Relaxed crystal structures

Dy2AlGe2 (P4/mbm), relaxed in PBE:
{"group": "P4/mbm", "cell": {"a": 7.01, "c": 4.324}, "sites": [["Dy", "4g", 0.1765, 0.6765, 0], ["Al", "2b", 0, 0, 0.5], ["Ge", "4h", 0.3708, 0.8708, 0.5]]}

Y2MgSi2 (P4/mbm), relaxed in PBE:
{"group": "P4/mbm", "cell": {"a": 7.183, "c": 4.21}, "sites": [["Y", "4g", 0.1785, 0.6785, 0], ["Mg", "2b", 0, 0, 0.5], ["Si", "4h", 0.3819, 0.8819, 0.5]]}

LiSc2Si2 (P4/mbm), relaxed in PBE:
{"group": "P4/mbm", "cell": {"a": 6.774, "c": 3.937}, "sites": [["Sc", "4g", 0.1757, 0.6757, 0], ["Li", "2b", 0, 0, 0.5], ["Si", "4h", 0.3766, 0.8766, 0.5]]}

ScMg2Si2 (P4/mbm), relaxed in PBE:
{"group": "P4/mbm", "cell": {"a": 6.97, "c": 4.048}, "sites": [["Mg", "4g", 0.1777, 0.6777, 0], ["Sc", "2b", 0, 0, 0.5], ["Si", "4h", 0.3794, 0.8794, 0.5]]}
